Relaxed point defects in Sc8As3Se4 (C2/m)

Each is one defect in a periodic cell, named by the atoms that it adds and removes. Nearby atoms may have rearranged, and its site needn't be the most stable one. Unless it was free, the lattice is the bulk crystal's, which may come from another functional.

One Se vacancy (As12Sc32Se15), relaxed in r2SCAN:
59
Lattice="0 -10.8332 0 -10.8069 5.4166 5.4139 -21.6419 21.6664 -0.0113" pbc="T T T"
Sc -2.73 -5.415 0.002
Sc -5.409 -2.765 0
Se -2.706 -2.704 0
As -10.827 0.005 -0.003
Sc -8.156 -0.001 0.024
Se -5.4 0.002 0.005
Sc -10.851 2.655 -0.005
Se -8.116 2.708 -0.004
Sc -13.595 5.413 -0.006
Sc -16.23 8.066 -0.008
Se -8.116 8.125 -0.004
Se -13.576 13.541 -0.006
Sc -16.32 13.576 -0.005
Sc -18.918 16.241 0.038
As -16.26 16.235 -0.002
Se -21.635 16.254 -0.01
Se -18.937 18.958 -0.01
Sc -21.642 10.849 2.649
Sc -5.457 -5.415 2.679
Sc -8.111 -2.766 2.716
As -10.796 -2.708 2.709
As -5.426 -2.715 2.717
Sc -10.831 -0.009 2.679
Se -8.114 -0.021 2.73
Sc -13.537 2.697 2.704
As -10.82 2.708 2.7
Sc -8.108 2.698 2.707
As -5.396 2.7 2.703
Sc -16.281 5.407 2.665
Se -13.519 5.417 2.703
Sc -10.757 5.426 2.741
As -21.642 8.133 2.702
Sc -18.93 8.135 2.698
As -16.218 8.125 2.706
Sc -13.501 8.136 2.701
Sc -16.207 10.842 2.726
Se -18.925 10.854 2.675
Sc -24.319 13.531 2.696
As -21.613 13.549 2.688
As -16.242 13.541 2.697
Sc -18.927 13.599 2.689
Se -24.34 16.25 2.697
Sc -21.582 16.248 2.727
Sc -24.361 18.968 2.699
Sc -27.039 21.651 2.745
Se -13.463 -2.707 5.412
Sc -10.809 2.767 5.413
Sc -13.444 5.42 5.411
Sc -16.187 8.178 5.41
Se -21.638 10.831 5.4
Sc -18.882 10.834 5.381
As -16.211 10.829 5.408
Se -24.332 13.537 5.405
Sc -21.629 13.598 5.405
Se -27.045 16.246 5.404
Sc -24.308 16.249 5.404
As -32.42 16.264 5.396
Sc -29.762 16.259 5.357
Sc -32.361 18.924 5.399
